Relaxed point defects in Te4Al3Ga (P3m1)

Each is one defect in a periodic cell, named by the atoms that it adds and removes. Nearby atoms may have rearranged, and its site needn't be the most stable one. Unless it was free, the lattice is the bulk crystal's, which may come from another functional.

One interstitial Al atom (Al49Ga16Te64, charge +3), relaxed in r2SCAN+rVV10:
129
Lattice="16.3215 0 0 8.1608 14.1348 0 0 0 17.1901" pbc="T T T"
Te 4.078 2.351 0.024
Te 8.156 2.351 0.013
Te 12.231 2.351 0.016
Te 6.111 5.877 0.002
Te 10.196 5.876 0.007
Te 18.36 5.884 0.003
Te 8.156 9.41 0.038
Te 12.233 9.416 0.019
Te 20.404 9.414 0.014
Te 14.276 12.956 0.015
Te 18.359 12.955 0.01
Al 24.476 14.132 1.046
Al 8.159 0 1.279
Al 6.125 3.532 1.286
Al 10.189 3.53 1.288
Al 14.276 3.533 1.254
Al 18.347 3.53 1.256
Al 8.154 7.036 1.278
Al 4.079 7.055 1.276
Al 12.231 7.054 1.278
Al 16.314 7.067 1.259
Al 10.199 10.608 1.265
Al 14.288 10.591 1.264
Al 18.352 10.593 1.263
Al 22.434 10.611 1.263
Al 12.227 14.123 1.261
Al 20.405 14.127 1.259
Al 24.47 14.131 3.568
Al 4.128 0.047 3.838
Al 8.163 0.005 3.842
Al 12.189 0.046 3.837
Al 2.105 3.554 3.831
Al 14.204 3.559 3.832
Al 8.156 7.018 3.842
Al 12.234 7.05 3.842
Al 4.082 7.052 3.84
Al 16.317 7.068 3.82
Al 6.135 10.526 3.838
Al 10.182 10.524 3.841
Al 14.286 10.592 3.822
Al 18.355 10.597 3.822
Al 6.143 3.539 3.853
Al 10.174 3.54 3.856
Te 16.316 2.265 4.996
Te 10.108 13.003 5.008
Te 22.52 12.995 5.014
Te 8.158 2.346 5.132
Te 4.091 2.362 5.138
Te 12.224 2.362 5.14
Te 6.112 5.882 5.127
Te 10.201 5.886 5.128
Te 14.287 5.887 5.117
Te 18.349 5.886 5.11
Te 8.158 9.383 5.127
Te 12.243 9.42 5.106
Te 16.321 9.418 5.099
Te 20.396 9.421 5.104
Te 14.276 12.947 5.105
Te 18.364 12.949 5.111
Al 8.168 14.129 6.962
Te 6.128 1.193 8.589
Te 10.205 1.195 8.592
Te 4.097 4.717 8.593
Te 8.166 4.717 8.605
Te 12.236 4.719 8.586
Te 16.328 4.77 8.573
Te 6.142 8.243 8.589
Te 10.2 8.242 8.582
Te 14.286 8.258 8.572
Te 18.372 8.256 8.578
Te 12.274 11.769 8.559
Te 16.329 11.792 8.573
Te 20.382 11.765 8.561
Te 1.963 1.135 8.711
Te 14.382 1.127 8.716
Te 8.17 11.88 8.732
Ga 6.132 3.542 9.891
Ga 10.199 3.545 9.888
Ga 14.301 3.644 9.856
Ga 18.348 3.642 9.864
Ga 8.171 7.065 9.892
Ga 12.262 7.088 9.865
Ga 16.326 7.136 9.869
Ga 20.398 7.087 9.867
Ga 10.312 10.559 9.874
Ga 14.321 10.597 9.857
Ga 18.333 10.595 9.861
Ga 22.35 10.566 9.874
Ga 12.326 14.073 9.871
Ga 16.323 14.125 9.868
Ga 20.326 14.069 9.866
Ga 0.014 0.008 10.187
Al 12.258 7.08 12.346
Al 16.329 7.102 12.349
Al 20.402 7.083 12.348
Al 14.304 10.6 12.342
Al 18.351 10.601 12.344
Al 16.324 14.128 12.348
Al 4.079 0.008 12.369
Al 12.26 0.009 12.363
Al 2.048 3.521 12.359
Al 6.134 3.539 12.366
Al 10.196 3.544 12.362
Al 14.285 3.526 12.354
Al 8.169 7.065 12.368
Al 6.136 10.603 12.369
Al 10.211 10.601 12.37
Al 0.01 0.001 12.627
Te 6.126 1.175 13.605
Te 10.208 1.176 13.589
Te 4.078 4.721 13.59
Te 8.165 4.717 13.631
Te 12.252 4.718 13.589
Te 16.327 4.724 13.569
Te 6.123 8.249 13.609
Te 10.216 8.246 13.609
Te 14.287 8.257 13.615
Te 18.37 8.257 13.615
Te 12.259 11.78 13.594
Te 16.326 11.782 13.616
Te 20.403 11.78 13.584
Te 2.098 1.211 13.693
Te 14.239 1.215 13.684
Te 8.174 11.717 13.685
Te 16.311 2.403 17.123
Te 10.237 12.925 17.122
Te 22.395 12.93 17.119
Te 14.269 5.886 17.188
Te 16.32 9.416 17.174
